Relaxed structures from a DFT study of SiH2Cl2 adsorbed on Ni-terminated δ-Ni2Si(100) (axes b < a < c) precovered with 2.9 PF3 per nm²

They can include metastable forms and reference structures, such as a clean host or a free molecule. Learned potentials proposed many of the starting structures, and made any amorphous part.

A slab (Cl2F9H2Ni48P3Si25), relaxed in rev-vdW-DF2 with the first 32 atoms held:
89
Lattice="10.2355 0 0 -0.551 10.2207 0 0 0 25" pbc="T T F"
Ni 0.311 1.679 6
Ni 7.85 4.234 6
Ni 5.154 6.789 6
Ni 2.457 9.344 6
Ni 4.737 0.949 6.646
Ni 2.041 3.504 6.646
Ni 9.58 6.059 6.646
Ni 6.883 8.614 6.646
Si 9.008 0.055 6.872
Si 6.311 2.61 6.872
Si 3.615 5.165 6.872
Si 0.918 7.72 6.872
Si 2.542 1.332 7.232
Si -0.155 3.887 7.232
Si 7.384 6.443 7.232
Si 4.687 8.998 7.232
Ni 8.507 2.226 7.459
Ni 5.81 4.782 7.459
Ni 3.114 7.337 7.459
Ni 0.417 9.892 7.459
Ni 6.777 0.401 8.104
Ni 4.081 2.956 8.104
Ni 1.384 5.511 8.104
Ni 8.923 8.067 8.104
Ni 0.762 2.154 8.508
Ni 8.3 4.709 8.508
Ni 5.604 7.264 8.508
Ni 2.907 9.819 8.508
Ni 9.268 0.329 9.154
Ni 6.571 2.884 9.154
Ni 3.874 5.439 9.154
Ni 1.178 7.994 9.154
Si 5.016 1.225 9.335
Si 2.307 3.785 9.291
Si 9.828 6.328 9.271
Si 7.134 8.89 9.335
Si 3.374 7.587 9.714
Si 8.719 2.468 9.806
Si 6.029 5.044 9.751
Si 0.657 10.151 9.77
Ni 2.812 1.612 9.889
Ni 0.09 4.14 9.882
Ni 7.599 6.683 9.906
Ni 4.922 9.234 9.941
Ni 9.282 8.521 10.524
Ni 7.187 0.801 10.574
Ni 1.908 5.981 10.615
Ni 4.595 3.476 10.728
Ni 0.349 1.739 11.044
Ni 2.509 9.302 11.042
Ni 7.753 4.242 11.085
Ni 5.017 6.71 11.174
Ni 4.716 0.916 11.549
Ni 2.032 3.509 11.498
Ni 9.531 5.98 11.47
Ni 6.839 8.527 11.567
Si 0.857 7.657 11.834
Si 2.513 1.292 12.146
Ni 8.468 2.166 12.233
Si -0.205 3.836 12.194
Si 7.374 6.408 12.211
Ni 0.387 9.869 12.168
Si 8.367 10.16 12.184
Si 6.221 2.526 12.289
Si 3.548 5.104 12.265
Si 4.649 8.93 12.255
Ni 5.805 4.755 12.721
Ni 3 7.364 12.717
Ni 1.291 5.443 12.931
Ni 8.998 7.989 12.908
Ni 6.732 0.326 12.965
Ni 3.933 2.865 13.049
H 2.867 8.061 14.134
H 0.854 5.31 14.412
Si 1.717 6.845 14.56
P 6.381 5.111 14.703
P 6.807 0.176 15.036
P 3.177 2.403 14.952
Cl -0.067 8.004 15.017
F 1.6 2.331 15.08
F 7.911 4.951 15.074
F 6.135 6.545 15.32
F 3.498 0.958 15.516
F 7.619 9.975 15.716
F 5.318 9.379 15.791
F 6.511 1.45 15.923
F 5.811 4.271 15.904
F 3.429 3.215 16.277
Cl 2.533 6.475 16.412

A slab (Cl2F9H2Ni48P3Si25), relaxed in rev-vdW-DF2 with the first 32 atoms held:
89
Lattice="10.2355 0 0 -0.551 10.2207 0 0 0 25" pbc="T T F"
Ni 0.311 1.679 6
Ni 7.85 4.234 6
Ni 5.154 6.789 6
Ni 2.457 9.344 6
Ni 4.737 0.949 6.646
Ni 2.041 3.504 6.646
Ni 9.58 6.059 6.646
Ni 6.883 8.614 6.646
Si 9.008 0.055 6.872
Si 6.311 2.61 6.872
Si 3.615 5.165 6.872
Si 0.918 7.72 6.872
Si 2.542 1.332 7.232
Si -0.155 3.887 7.232
Si 7.384 6.443 7.232
Si 4.687 8.998 7.232
Ni 8.507 2.226 7.459
Ni 5.81 4.782 7.459
Ni 3.114 7.337 7.459
Ni 0.417 9.892 7.459
Ni 6.777 0.401 8.104
Ni 4.081 2.956 8.104
Ni 1.384 5.511 8.104
Ni 8.923 8.067 8.104
Ni 0.762 2.154 8.508
Ni 8.3 4.709 8.508
Ni 5.604 7.264 8.508
Ni 2.907 9.819 8.508
Ni 9.268 0.329 9.154
Ni 6.571 2.884 9.154
Ni 3.874 5.439 9.154
Ni 1.178 7.994 9.154
Si 5.009 1.227 9.337
Si 2.308 3.776 9.304
Si 9.825 6.329 9.277
Si 7.144 8.889 9.329
Si 8.747 2.488 9.718
Si 3.381 7.612 9.701
Si 6.02 5.015 9.825
Si 0.636 10.147 9.777
Ni 2.775 1.573 9.909
Ni 0.1 4.149 9.889
Ni 7.594 6.668 9.917
Ni 4.963 9.273 9.936
Ni 9.29 8.515 10.531
Ni 4.482 3.365 10.577
Ni 1.916 5.984 10.601
Ni 7.285 0.936 10.71
Ni 2.511 9.322 11.029
Ni 0.222 1.725 11.081
Ni 7.878 4.161 11.07
Ni 5.028 6.824 11.142
Ni 2.018 3.477 11.517
Ni 9.532 5.998 11.482
Ni 4.73 0.915 11.559
Ni 6.884 8.538 11.553
Si 0.867 7.666 11.822
Si 2.527 1.321 12.211
Si -0.18 3.842 12.18
Ni 5.792 4.745 12.235
Si 3.549 5.121 12.204
Si 4.637 8.941 12.218
Ni 0.409 9.883 12.17
Si 8.387 10.202 12.2
Si 6.239 2.518 12.273
Si 7.395 6.402 12.267
Ni 8.482 2.227 12.7
Ni 3.005 7.376 12.697
Ni 1.308 5.461 12.921
Ni 9.009 8.011 12.927
Ni 6.716 0.245 13.032
Ni 4.027 2.93 12.967
H 2.893 8.093 14.098
H 0.902 5.354 14.419
Si 1.744 6.876 14.548
P 8.694 2.751 14.709
P 3.73 2.714 15.013
Cl -0.037 8.043 15.002
P 6.224 9.699 14.978
F 8.68 4.279 15.114
F 5.907 8.161 15.171
F 10.006 2.312 15.466
F 3.436 1.266 15.573
F 2.502 3.442 15.683
F 7.647 2.28 15.795
F 7.595 9.715 15.772
F 5.847 0.021 16.129
F 4.837 3.142 16.052
Cl 2.568 6.583 16.411

A slab (Cl2F9H2Ni48P3Si25), relaxed in rev-vdW-DF2 with the first 32 atoms held:
89
Lattice="10.2355 0 0 -0.551 10.2207 0 0 0 25" pbc="T T F"
Ni 0.311 1.679 6
Ni 7.85 4.234 6
Ni 5.154 6.789 6
Ni 2.457 9.344 6
Ni 4.737 0.949 6.646
Ni 2.041 3.504 6.646
Ni 9.58 6.059 6.646
Ni 6.883 8.614 6.646
Si 9.008 0.055 6.872
Si 6.311 2.61 6.872
Si 3.615 5.165 6.872
Si 0.918 7.72 6.872
Si 2.542 1.332 7.232
Si -0.155 3.887 7.232
Si 7.384 6.443 7.232
Si 4.687 8.998 7.232
Ni 8.507 2.226 7.459
Ni 5.81 4.782 7.459
Ni 3.114 7.337 7.459
Ni 0.417 9.892 7.459
Ni 6.777 0.401 8.104
Ni 4.081 2.956 8.104
Ni 1.384 5.511 8.104
Ni 8.923 8.067 8.104
Ni 0.762 2.154 8.508
Ni 8.3 4.709 8.508
Ni 5.604 7.264 8.508
Ni 2.907 9.819 8.508
Ni 9.268 0.329 9.154
Ni 6.571 2.884 9.154
Ni 3.874 5.439 9.154
Ni 1.178 7.994 9.154
Si 7.134 8.877 9.239
Si 5.001 1.227 9.315
Si 2.303 3.792 9.323
Si 9.842 6.332 9.343
Si 6.046 5.028 9.722
Si 8.727 2.477 9.783
Si 3.33 7.548 9.824
Si 0.662 10.137 9.779
Ni 2.81 1.617 9.898
Ni 0.072 4.134 9.919
Ni 7.614 6.68 9.901
Ni 4.901 9.231 9.885
Ni 7.168 0.838 10.534
Ni 1.751 5.947 10.588
Ni 9.351 8.472 10.553
Ni 4.596 3.489 10.728
Ni 0.374 1.735 11.043
Ni 2.504 9.388 11.044
Ni 7.79 4.27 11.06
Ni 5.141 6.641 11.144
Ni 6.801 8.552 11.411
Ni 4.75 0.898 11.536
Ni 2.053 3.518 11.538
Ni 9.504 6.039 11.575
Si 8.993 0.038 11.881
Si 2.522 1.308 12.16
Ni 8.491 2.223 12.211
Si 6.244 2.478 12.229
Si -0.161 3.88 12.232
Si 7.307 6.418 12.203
Si 4.661 8.927 12.209
Ni 0.408 9.856 12.233
Si 3.58 5.09 12.312
Ni 3.03 7.315 12.261
Si 0.763 7.63 12.293
Ni 5.852 4.701 12.734
Ni 6.871 0.235 12.899
Ni 8.713 8.158 12.919
Ni 3.996 2.828 13.05
Ni 1.344 5.472 12.987
H 6.795 0.43 14.401
H 8.705 8.052 14.447
Si 7.508 9.354 14.519
P 6.449 4.668 14.749
P 3.572 2.129 14.98
P 1.188 5.505 15.065
F 7.77 5.404 15.203
F 3.861 0.605 15.266
F 2.055 2.157 15.423
F 6.798 3.272 15.397
Cl 9.288 0.354 15.673
F 0.231 4.495 15.803
F 0.71 6.826 15.777
Cl 6.292 8.275 15.818
F 2.49 5.247 15.919
F 5.478 5.213 15.855
F 4.187 2.714 16.306

A slab (Cl2F9H2Ni48P3Si25), relaxed in rev-vdW-DF2 with the first 32 atoms held:
89
Lattice="10.2355 0 0 -0.551 10.2207 0 0 0 25" pbc="T T F"
Ni 0.311 1.679 6
Ni 7.85 4.234 6
Ni 5.154 6.789 6
Ni 2.457 9.344 6
Ni 4.737 0.949 6.646
Ni 2.041 3.504 6.646
Ni 9.58 6.059 6.646
Ni 6.883 8.614 6.646
Si 9.008 0.055 6.872
Si 6.311 2.61 6.872
Si 3.615 5.165 6.872
Si 0.918 7.72 6.872
Si 2.542 1.332 7.232
Si -0.155 3.887 7.232
Si 7.384 6.443 7.232
Si 4.687 8.998 7.232
Ni 8.507 2.226 7.459
Ni 5.81 4.782 7.459
Ni 3.114 7.337 7.459
Ni 0.417 9.892 7.459
Ni 6.777 0.401 8.104
Ni 4.081 2.956 8.104
Ni 1.384 5.511 8.104
Ni 8.923 8.067 8.104
Ni 0.762 2.154 8.508
Ni 8.3 4.709 8.508
Ni 5.604 7.264 8.508
Ni 2.907 9.819 8.508
Ni 9.268 0.329 9.154
Ni 6.571 2.884 9.154
Ni 3.874 5.439 9.154
Ni 1.178 7.994 9.154
Si 5.008 1.228 9.335
Si 2.307 3.775 9.302
Si 9.823 6.329 9.274
Si 7.144 8.89 9.337
Si 8.748 2.485 9.718
Si 3.382 7.613 9.704
Si 6.023 5.013 9.824
Si 0.637 10.146 9.776
Ni 2.774 1.572 9.911
Ni 0.098 4.15 9.887
Ni 7.59 6.67 9.923
Ni 4.963 9.276 9.933
Ni 9.287 8.519 10.533
Ni 4.482 3.368 10.574
Ni 1.911 5.983 10.587
Ni 7.291 0.933 10.723
Ni 2.515 9.328 11.029
Ni 0.231 1.724 11.073
Ni 7.879 4.146 11.084
Ni 5.038 6.826 11.133
Ni 2.016 3.475 11.514
Ni 9.525 6 11.477
Ni 4.731 0.921 11.556
Ni 6.881 8.547 11.57
Si 0.866 7.668 11.813
Si 2.534 1.323 12.219
Si -0.185 3.844 12.177
Ni 5.793 4.749 12.233
Si 3.549 5.121 12.187
Si 4.646 8.946 12.212
Ni 0.411 9.886 12.171
Si 8.387 10.194 12.21
Si 6.251 2.521 12.27
Si 7.394 6.408 12.273
Ni 8.509 2.216 12.705
Ni 3.009 7.373 12.671
Ni 1.306 5.467 12.895
Ni 9.018 8.009 12.932
Ni 4.034 2.938 12.963
Ni 6.705 0.264 13.062
H 2.864 8.068 14.088
H 0.887 5.357 14.38
Si 1.748 6.857 14.534
P 8.741 2.524 14.758
P 3.759 2.773 15.013
Cl -0.012 8.039 15.012
P 6.023 9.797 15.04
F 9.751 3.578 15.363
F 7.161 8.811 15.526
F 4.794 8.898 15.465
F 7.482 2.997 15.578
F 2.345 3.136 15.613
F 3.893 1.338 15.668
F 9.201 1.303 15.652
F 4.648 3.572 16.038
F 6.559 0.521 16.303
Cl 2.571 6.475 16.38

A slab (Cl2F9H2Ni48P3Si25), relaxed in rev-vdW-DF2 with the first 32 atoms held:
89
Lattice="10.2355 0 0 -0.551 10.2207 0 0 0 25" pbc="T T F"
Ni 0.311 1.679 6
Ni 7.85 4.234 6
Ni 5.154 6.789 6
Ni 2.457 9.344 6
Ni 4.737 0.949 6.646
Ni 2.041 3.504 6.646
Ni 9.58 6.059 6.646
Ni 6.883 8.614 6.646
Si 9.008 0.055 6.872
Si 6.311 2.61 6.872
Si 3.615 5.165 6.872
Si 0.918 7.72 6.872
Si 2.542 1.332 7.232
Si -0.155 3.887 7.232
Si 7.384 6.443 7.232
Si 4.687 8.998 7.232
Ni 8.507 2.226 7.459
Ni 5.81 4.782 7.459
Ni 3.114 7.337 7.459
Ni 0.417 9.892 7.459
Ni 6.777 0.401 8.104
Ni 4.081 2.956 8.104
Ni 1.384 5.511 8.104
Ni 8.923 8.067 8.104
Ni 0.762 2.154 8.508
Ni 8.3 4.709 8.508
Ni 5.604 7.264 8.508
Ni 2.907 9.819 8.508
Ni 9.268 0.329 9.154
Ni 6.571 2.884 9.154
Ni 3.874 5.439 9.154
Ni 1.178 7.994 9.154
Si 2.291 3.759 9.221
Si 9.841 6.344 9.315
Si 7.144 8.907 9.335
Si 4.999 1.218 9.353
Si 3.347 7.603 9.735
Si 0.666 10.123 9.743
Si 8.732 2.444 9.819
Si 6.058 5.036 9.773
Ni 2.767 1.552 9.909
Ni 0.073 4.142 9.878
Ni 7.65 6.732 9.9
Ni 4.91 9.25 9.937
Ni 4.517 3.34 10.529
Ni 7.141 0.834 10.579
Ni 1.79 6.04 10.583
Ni 9.438 8.594 10.734
Ni 7.903 4.283 11.038
Ni 5.154 6.863 11.037
Ni 0.3 1.525 11.136
Ni 2.41 9.243 11.128
Ni 1.963 3.435 11.39
Ni 9.586 6.028 11.537
Ni 6.867 8.618 11.549
Ni 4.628 0.932 11.596
Si 3.586 5.16 11.746
Si 2.465 1.333 12.232
Ni 8.413 2.196 12.247
Si 6.151 2.524 12.234
Si -0.205 3.792 12.175
Ni 5.794 4.756 12.181
Si 7.351 6.422 12.167
Si 0.876 7.586 12.271
Si 4.642 8.988 12.251
Si 8.41 10.195 12.301
Ni 3.141 7.264 12.595
Ni 0.453 9.816 12.729
Ni 3.87 3.154 12.933
Ni 1.403 5.302 12.88
Ni 6.722 0.369 12.974
Ni 8.827 7.948 13.047
H 4.235 3.543 14.386
H 1.183 5.309 14.388
Si 2.79 4.523 14.464
P 0.992 9.945 14.747
Cl 3.781 6.421 14.88
P 6.569 0.483 15.046
P 8.457 7.382 15.026
F 3.002 0.179 15.154
F 7.056 6.726 15.354
F 0.969 8.647 15.649
F 0.728 0.685 15.688
F 5.55 1.499 15.69
F 9.361 6.281 15.701
F 7.841 0.897 15.879
F 5.604 9.424 15.873
F 8.462 8.438 16.199
Cl 2.271 3.746 16.311

A slab (Cl2F9H2Ni48P3Si25), relaxed in rev-vdW-DF2 with the first 32 atoms held:
89
Lattice="10.2355 0 0 -0.551 10.2207 0 0 0 25" pbc="T T F"
Ni 0.311 1.679 6
Ni 7.85 4.234 6
Ni 5.154 6.789 6
Ni 2.457 9.344 6
Ni 4.737 0.949 6.646
Ni 2.041 3.504 6.646
Ni 9.58 6.059 6.646
Ni 6.883 8.614 6.646
Si 9.008 0.055 6.872
Si 6.311 2.61 6.872
Si 3.615 5.165 6.872
Si 0.918 7.72 6.872
Si 2.542 1.332 7.232
Si -0.155 3.887 7.232
Si 7.384 6.443 7.232
Si 4.687 8.998 7.232
Ni 8.507 2.226 7.459
Ni 5.81 4.782 7.459
Ni 3.114 7.337 7.459
Ni 0.417 9.892 7.459
Ni 6.777 0.401 8.104
Ni 4.081 2.956 8.104
Ni 1.384 5.511 8.104
Ni 8.923 8.067 8.104
Ni 0.762 2.154 8.508
Ni 8.3 4.709 8.508
Ni 5.604 7.264 8.508
Ni 2.907 9.819 8.508
Ni 9.268 0.329 9.154
Ni 6.571 2.884 9.154
Ni 3.874 5.439 9.154
Ni 1.178 7.994 9.154
Si 4.997 1.224 9.321
Si 2.297 3.775 9.3
Si 9.835 6.329 9.301
Si 7.144 8.887 9.321
Si 8.723 2.455 9.8
Si 6.033 5.012 9.795
Si 3.346 7.58 9.779
Si 0.635 10.128 9.793
Ni 2.773 1.576 9.907
Ni 0.076 4.131 9.897
Ni 7.615 6.684 9.911
Ni 4.925 9.247 9.913
Ni 1.806 5.956 10.529
Ni 7.181 0.827 10.579
Ni 4.482 3.391 10.574
Ni 9.337 8.492 10.573
Ni 0.335 1.717 11.055
Ni 7.887 4.26 11.051
Ni 5.192 6.826 11.054
Ni 2.492 9.384 11.051
Ni 4.714 0.943 11.543
Ni 2.013 3.483 11.516
Ni 9.558 6.03 11.517
Ni 6.882 8.584 11.543
Si 0.864 7.659 12.137
Si 2.526 1.325 12.224
Si 6.232 2.536 12.243
Si -0.178 3.867 12.214
Ni 5.798 4.758 12.243
Si 3.557 5.106 12.151
Si 7.382 6.424 12.239
Ni 3.093 7.315 12.239
Si 4.675 8.985 12.213
Ni 0.397 9.88 12.245
Si 8.39 10.195 12.228
Ni 8.474 2.192 12.262
Ni 1.348 5.475 12.856
Ni 6.739 0.353 12.963
Ni 4.021 2.948 12.965
Ni 8.927 8.012 12.968
P 6.715 0.15 15.024
P 3.638 3.198 14.988
P 9.306 7.758 14.995
Cl 8.198 3.777 15.364
F 2.424 4.163 15.362
F 0.041 6.568 15.404
F 5.586 9.046 15.66
F 8.087 0.183 15.814
F -0.196 8.897 15.805
F 5.931 1.177 15.932
F 3.193 1.983 15.895
H 0.171 2.046 16.038
F 4.702 3.837 15.958
F 8.155 7.447 16.028
Si 9.622 3.108 16.714
H 0.193 4.273 17.137
Cl 8.684 2.321 18.359

A slab (F9Ni48P3Si24), relaxed in rev-vdW-DF2 with the first 32 atoms held:
84
Lattice="10.2355 0 0 -0.551 10.2207 0 0 0 25" pbc="T T F"
Ni 0.311 1.679 6
Ni 7.85 4.234 6
Ni 5.154 6.789 6
Ni 2.457 9.344 6
Ni 4.737 0.949 6.646
Ni 2.041 3.504 6.646
Ni 9.58 6.059 6.646
Ni 6.883 8.614 6.646
Si 9.008 0.055 6.872
Si 6.311 2.61 6.872
Si 3.615 5.165 6.872
Si 0.918 7.72 6.872
Si 2.542 1.332 7.232
Si -0.155 3.887 7.232
Si 7.384 6.443 7.232
Si 4.687 8.998 7.232
Ni 8.507 2.226 7.459
Ni 5.81 4.782 7.459
Ni 3.114 7.337 7.459
Ni 0.417 9.892 7.459
Ni 6.777 0.401 8.104
Ni 4.081 2.956 8.104
Ni 1.384 5.511 8.104
Ni 8.923 8.067 8.104
Ni 0.762 2.154 8.508
Ni 8.3 4.709 8.508
Ni 5.604 7.264 8.508
Ni 2.907 9.819 8.508
Ni 9.268 0.329 9.154
Ni 6.571 2.884 9.154
Ni 3.874 5.439 9.154
Ni 1.178 7.994 9.154
Si 5.002 1.233 9.321
Si 2.299 3.782 9.322
Si 9.839 6.334 9.341
Si 7.155 8.886 9.308
Si 8.743 2.479 9.719
Si 6.032 5.004 9.806
Si 3.349 7.587 9.786
Si 0.632 10.133 9.799
Ni 2.768 1.571 9.908
Ni 0.078 4.135 9.909
Ni 7.612 6.674 9.912
Ni 4.953 9.275 9.894
Ni 1.791 5.963 10.528
Ni 9.356 8.481 10.536
Ni 4.463 3.385 10.574
Ni 7.288 0.937 10.713
Ni 2.493 9.385 11.049
Ni 0.211 1.701 11.089
Ni 7.876 4.155 11.064
Ni 5.19 6.825 11.056
Ni 4.734 0.935 11.539
Ni 1.997 3.441 11.533
Ni 6.873 8.594 11.513
Ni 9.522 6.013 11.565
Si 8.936 0.004 12.239
Si 2.519 1.3 12.222
Si -0.184 3.85 12.204
Ni 5.778 4.744 12.227
Si 3.533 5.078 12.193
Si 7.351 6.411 12.242
Ni 3.069 7.295 12.226
Si 4.647 8.963 12.165
Ni 0.387 9.851 12.226
Si 6.243 2.522 12.267
Si 0.827 7.627 12.278
Ni 8.476 2.237 12.714
Ni 1.336 5.448 12.861
Ni 8.862 8.029 12.881
Ni 6.697 0.261 13.033
Ni 4.031 2.913 12.967
P 8.801 2.744 14.713
P 3.802 2.984 15.03
P 6.11 9.734 14.984
F 8.723 4.262 15.149
F 5.578 8.258 15.195
F -0.044 2.379 15.367
F 2.772 4.031 15.62
F 3.288 1.715 15.813
F 7.471 9.56 15.772
F 7.874 2.185 15.863
F 5.029 3.34 15.954
F 5.813 0.198 16.124
